Relaxed crystal structures

YThAs2 (I41/amd), relaxed in r2SCAN+rVV10:
{"group": "I4_1/amd", "origin": 2, "cell": {"a": 5.914, "c": 11.802}, "sites": [["Y", "4a", 0, 0.75, 0.125], ["Th", "4b", 0, 0.25, 0.375], ["As", "8e", 0, 0.25, 0.1221]]}

YThSb2 (I41/amd), relaxed in r2SCAN+rVV10:
{"group": "I4_1/amd", "origin": 2, "cell": {"a": 6.284, "c": 12.545}, "sites": [["Y", "4a", 0, 0.75, 0.125], ["Th", "4b", 0, 0.25, 0.375], ["Sb", "8e", 0, 0.25, 0.1217]]}

ThRuC2 (Amm2), relaxed in r2SCAN+rVV10:
{"group": "Amm2", "cell": {"a": 3.698, "b": 4.661, "c": 6.67}, "sites": [["Th", "2a", 0, 0, 0], ["Ru", "2b", 0.5, 0, 0.616], ["C", "4e", 0.5, 0.1478, 0.311]]}

ThB2N (R-3m), relaxed in PBEsol:
{"group": "R-3m", "cell": {"a": 6.484, "c": 11.579}, "sites": [["Th", "3a", 0, 0, 0], ["Th", "6c", 0, 0, 0.3116], ["B", "18g", 0.2733, 0, 0.5], ["N", "9d", 0.5, 0, 0.5]]}

ThMgRh2 (Fm-3m), relaxed in r2SCAN+rVV10:
{"group": "Fm-3m", "cell": {"a": 6.721}, "sites": [["Th", "4a", 0, 0, 0], ["Mg", "4b", 0.5, 0.5, 0.5], ["Rh", "8c", 0.25, 0.25, 0.25]]}

ThZrRu2 (Fm-3m), relaxed in PBEsol:
{"group": "Fm-3m", "cell": {"a": 6.74}, "sites": [["Th", "4a", 0, 0, 0], ["Zr", "4b", 0.5, 0.5, 0.5], ["Ru", "8c", 0.25, 0.25, 0.25]]}

ThB2C (Pmma), relaxed in r2SCAN+rVV10:
{"group": "Pmma", "cell": {"a": 6.235, "b": 3.792, "c": 4.183}, "sites": [["Th", "2e", 0.25, 0, 0.7089], ["B", "4j", 0.0932, 0.5, 0.1678], ["C", "2d", 0, 0.5, 0.5]]}

ThB2C (Cmmm), relaxed in r2SCAN+rVV10:
{"group": "Cmmm", "cell": {"a": 3.412, "b": 7.632, "c": 3.86}, "sites": [["Th", "2a", 0, 0, 0], ["B", "4j", 0, 0.3053, 0.5], ["C", "2c", 0.5, 0, 0.5]]}

ThRhPd2 (P4/mmm), relaxed in r2SCAN+rVV10:
{"group": "P4/mmm", "cell": {"a": 4.067, "c": 4.296}, "sites": [["Th", "1a", 0, 0, 0], ["Rh", "1c", 0.5, 0.5, 0], ["Pd", "2e", 0, 0.5, 0.5]]}

ThRhPd2 (P4/mmm), no spin, relaxed in r2SCAN+rVV10:
{"group": "P4/mmm", "cell": {"a": 4.172, "c": 8.185}, "sites": [["Th", "2g", 0, 0, 0.2382], ["Rh", "2f", 0, 0.5, 0], ["Pd", "2e", 0, 0.5, 0.5], ["Pd", "2h", 0.5, 0.5, 0.2513]]}

ThRhPd2 (P4/mmm), relaxed in r2SCAN+rVV10:
{"group": "P4/mmm", "cell": {"a": 4.172, "c": 8.187}, "sites": [["Th", "2g", 0, 0, 0.2376], ["Rh", "2f", 0, 0.5, 0], ["Pd", "2e", 0, 0.5, 0.5], ["Pd", "2h", 0.5, 0.5, 0.2513]]}

LiThRh2 (P4/mmm), relaxed in PBEsol:
{"group": "P4/mmm", "cell": {"a": 4.224, "c": 3.765}, "sites": [["Th", "1a", 0, 0, 0], ["Li", "1c", 0.5, 0.5, 0], ["Rh", "2e", 0, 0.5, 0.5]]}

ThRh2Zn (P4/mmm), relaxed in PBEsol:
{"group": "P4/mmm", "cell": {"a": 4.307, "c": 3.72}, "sites": [["Th", "1a", 0, 0, 0], ["Zn", "1c", 0.5, 0.5, 0], ["Rh", "2e", 0, 0.5, 0.5]]}

ThRhPd2 (Cmcm), no spin, relaxed in r2SCAN+rVV10:
{"group": "Cmcm", "cell": {"a": 5.769, "b": 10.412, "c": 4.753}, "sites": [["Th", "4c", 0, 0.326, 0.25], ["Rh", "4c", 0, 0.8333, 0.25], ["Pd", "8g", 0.2412, 0.0752, 0.25]]}

ThRhPd2 (Cmcm), relaxed in r2SCAN+rVV10:
{"group": "Cmcm", "cell": {"a": 5.756, "b": 10.338, "c": 9.572}, "sites": [["Th", "4a", 0, 0, 0], ["Th", "4c", 0, 0.3469, 0.25], ["Rh", "4b", 0, 0.5, 0], ["Rh", "4c", 0, 0.8359, 0.25], ["Pd", "8d", 0.25, 0.25, 0], ["Pd", "8g", 0.2617, 0.0981, 0.25]]}

ThRhPt2 (P4/mmm), no spin, relaxed in r2SCAN+rVV10:
{"group": "P4/mmm", "cell": {"a": 4.195, "c": 8.19}, "sites": [["Th", "2g", 0, 0, 0.2398], ["Rh", "2f", 0, 0.5, 0], ["Pt", "2e", 0, 0.5, 0.5], ["Pt", "2h", 0.5, 0.5, 0.2488]]}

ThIrPd2 (P4/mmm), relaxed in PBEsol:
{"group": "P4/mmm", "cell": {"a": 4.143, "c": 8.232}, "sites": [["Th", "2g", 0, 0, 0.2427], ["Ir", "2f", 0, 0.5, 0], ["Pd", "2e", 0, 0.5, 0.5], ["Pd", "2h", 0.5, 0.5, 0.2498]]}

ThRhPd2 (Pmma), no spin, relaxed in r2SCAN+rVV10:
{"group": "Pmma", "cell": {"a": 5.905, "b": 4.077, "c": 5.914}, "sites": [["Rh", "2a", 0, 0, 0], ["Pd", "2c", 0, 0, 0.5], ["Th", "2f", 0.25, 0.5, 0.2312], ["Pd", "2f", 0.25, 0.5, 0.739]]}

YThN2 (I41/amd), relaxed in r2SCAN+rVV10:
{"group": "I4_1/amd", "origin": 2, "cell": {"a": 5.036, "c": 10.08}, "sites": [["Y", "4a", 0, 0.75, 0.125], ["Th", "4b", 0, 0.25, 0.375], ["N", "8e", 0, 0.25, 0.1231]]}
